Relaxed structures: P-3m1 CaI2(0001) on P-4m2 Si3Ge(110) [diamond structure (100)]

5 cells of CaI2(0001) on 3 of Si3Ge(110), with [1-100] along [1-1-1]; the film is strained by +4.0% and +0.1% in the plane and −2.1% along its normal. The learned potential PET-MAD placed the film on the substrate, for up to three pairs of terminations. DFT then relaxed up to 6 Å on each side of the interface, with the rest of the substrate held and the rest of the film rigid, and the same atoms of each slab alone.

The interface (15 Ca, 27 Ge, 12 H, 30 I and 81 Si atoms), relaxed in r2SCAN+rVV10:
165
Lattice="5.4703 5.496 0 -10.9406 5.496 0 0 0 60.48" pbc="T T F"
H -0.571 2.248 7.886
H -7.76 6.045 7.891
H -2.29 6.045 7.891
H 3.181 6.045 7.891
H -6.041 7.744 7.886
H -0.571 7.744 7.886
Si -1.432 1.404 8.758
Si -6.902 6.9 8.758
Si -1.432 6.9 8.758
H -4.695 4.768 9.137
H 0.775 4.768 9.137
H -4.695 10.264 9.137
H -3.507 3.562 9.271
H 1.963 3.562 9.271
H -3.507 9.058 9.271
Ge -0.071 0.074 10.12
Ge -5.541 5.57 10.12
Ge -0.071 5.57 10.12
Si -2.695 2.713 10.178
Si -8.165 8.209 10.178
Si -2.695 8.209 10.178
Si 1.348 1.402 11.492
Si -6.815 4.102 11.492
Si -1.345 4.102 11.492
Si -4.122 6.898 11.492
Si 1.348 6.898 11.492
Si -6.815 9.598 11.492
Si -5.463 2.755 12.872
Si 0.007 2.755 12.872
Ge -8.211 5.493 12.856
Ge -2.741 5.493 12.856
Ge 2.729 5.493 12.856
Si -5.463 8.251 12.872
Si -1.372 1.408 14.227
Si -4.097 4.09 14.237
Si 1.374 4.09 14.237
Si -6.842 6.904 14.227
Si -1.372 6.904 14.227
Si -4.097 9.586 14.237
Ge 0 0 15.6
Si -2.735 2.748 15.6
Si 2.735 2.748 15.6
Ge -5.47 5.496 15.6
Ge 0 5.496 15.6
Si -2.735 8.244 15.6
Si 1.368 1.401 16.968
Si -6.838 4.095 16.968
Si -1.368 4.095 16.968
Si -4.103 6.897 16.968
Si 1.368 6.897 16.968
Si -6.838 9.591 16.968
Si -5.47 2.748 18.335
Si 0 2.748 18.335
Ge -8.205 5.496 18.335
Ge -2.735 5.496 18.335
Ge 2.735 5.496 18.335
Si -5.47 8.244 18.335
Si -1.368 1.401 19.703
Si -4.103 4.095 19.703
Si 1.368 4.095 19.703
Si -6.838 6.897 19.703
Si -1.368 6.897 19.703
Si -4.103 9.591 19.703
Ge 0 0 21.071
Si -2.735 2.748 21.071
Si 2.735 2.748 21.071
Ge -5.47 5.496 21.071
Ge 0 5.496 21.071
Si -2.735 8.244 21.071
Si 1.368 1.401 22.438
Si -6.838 4.095 22.438
Si -1.368 4.095 22.438
Si -4.103 6.897 22.438
Si 1.368 6.897 22.438
Si -6.838 9.591 22.438
Si -5.47 2.748 23.806
Si 0 2.748 23.806
Ge -8.205 5.496 23.806
Ge -2.735 5.496 23.806
Ge 2.735 5.496 23.806
Si -5.47 8.244 23.806
Si -1.368 1.401 25.173
Si -4.103 4.095 25.173
Si 1.368 4.095 25.173
Si -6.838 6.897 25.173
Si -1.368 6.897 25.173
Si -4.103 9.591 25.173
Ge 0 0 26.541
Si -2.735 2.748 26.541
Si 2.735 2.748 26.541
Ge -5.47 5.496 26.541
Ge 0 5.496 26.541
Si -2.735 8.244 26.541
Si 1.375 1.402 27.865
Si -6.81 4.06 27.926
Si -1.371 4.093 27.937
Si 4.058 4.13 27.942
Si -4.128 6.928 27.87
Si 1.399 6.872 27.944
Ge -8.203 5.498 29.203
Si -5.484 8.252 29.23
Si 0.028 2.711 29.263
Ge -2.798 5.54 29.254
Si 0.038 8.206 29.321
Ge 2.716 5.506 29.432
Si -6.853 6.894 30.623
Si -4.149 9.661 30.607
Si -1.216 1.359 30.738
Si 1.369 3.959 30.747
Si -4.109 4.125 30.705
Si -1.377 6.863 30.683
Si -2.246 3.189 31.813
Ge -0.478 5.013 31.919
Si -2.676 8.381 31.906
Si -5.664 5.361 31.974
Si -8.337 7.981 32.157
Ge -10.587 5.735 32.261
Si -6.383 9.184 32.505
Ge -4.707 7.426 32.823
Si -1.851 4.384 33.778
I 0.017 3.024 35.43
I 0.553 7.635 35.385
I -8.037 5.578 35.723
I -3.942 6.933 35.743
I 4.015 4.37 35.799
Ca -2.875 4.106 36.731
Ca 1.425 5.238 37.257
Ca -1.79 8.527 37.342
Ca 0.382 0.675 37.512
Ca -6.331 7.369 37.646
I -1.189 5.819 38.822
I -2.26 1.71 38.855
I -5.274 4.729 38.964
I 2.041 2.742 39.166
I -4.302 9.194 39.219
I -0.34 3.423 42.452
I 4.036 4.522 42.452
I -7.998 5.621 42.452
I -3.622 6.72 42.452
I 0.754 7.819 42.452
Ca 0.402 0.871 44.188
Ca -2.881 4.168 44.188
Ca 1.496 5.268 44.188
Ca -6.163 7.466 44.188
Ca -1.786 8.565 44.188
I -2.139 1.616 45.924
I 2.238 2.715 45.924
I -5.421 4.914 45.924
I -1.044 6.013 45.924
I -4.327 9.31 45.924
I -4.652 2.443 49.286
I -0.276 3.543 49.286
I 4.1 4.642 49.286
I -7.934 5.741 49.286
I -3.558 6.84 49.286
Ca 0.466 0.995 51.017
Ca -2.817 4.292 51.017
Ca 1.559 5.391 51.017
Ca -6.099 7.59 51.017
Ca -1.723 8.689 51.017
I -2.072 1.744 52.743
I 2.304 2.843 52.743
I -5.354 5.042 52.743
I -0.978 6.141 52.743
I -4.26 9.438 52.743

The strained slab of P-3m1 CaI2(0001) alone (15 Ca and 30 I atoms), relaxed in r2SCAN+rVV10:
45
Lattice="5.4703 5.496 0 -10.9406 5.496 0 0 0 30.24" pbc="T T F"
I -0.487 3.27 6.546
I 3.891 4.368 6.547
I -3.768 6.568 6.549
I 0.609 7.668 6.547
I -8.14 5.466 6.552
Ca 0.259 0.719 8.275
Ca -3.023 4.02 8.277
Ca 1.353 5.117 8.274
Ca -6.306 7.316 8.279
Ca -1.928 8.412 8.28
I -2.281 1.475 10.008
I 2.095 2.572 10.009
I -5.561 4.77 10.014
I -1.185 5.876 10.009
I -4.468 9.171 10.011
I -0.344 3.428 13.403
I 4.033 4.527 13.403
I -8.002 5.626 13.403
I -3.626 6.725 13.403
I 0.75 7.825 13.403
Ca 0.398 0.876 15.139
Ca -2.884 4.173 15.139
Ca 1.492 5.273 15.139
Ca -6.166 7.471 15.139
Ca -1.79 8.57 15.139
I -2.142 1.621 16.875
I 2.234 2.72 16.875
I -5.424 4.919 16.875
I -1.048 6.018 16.875
I -4.33 9.316 16.875
I -4.656 2.449 20.237
I -0.28 3.548 20.237
I 4.097 4.647 20.237
I -7.938 5.746 20.237
I -3.562 6.845 20.237
Ca 0.462 1 21.968
Ca -2.82 4.297 21.968
Ca 1.556 5.397 21.968
Ca -6.103 7.595 21.968
Ca -1.726 8.694 21.968
I -2.076 1.749 23.694
I 2.3 2.848 23.694
I -5.358 5.047 23.694
I -0.982 6.146 23.694
I -4.264 9.443 23.694
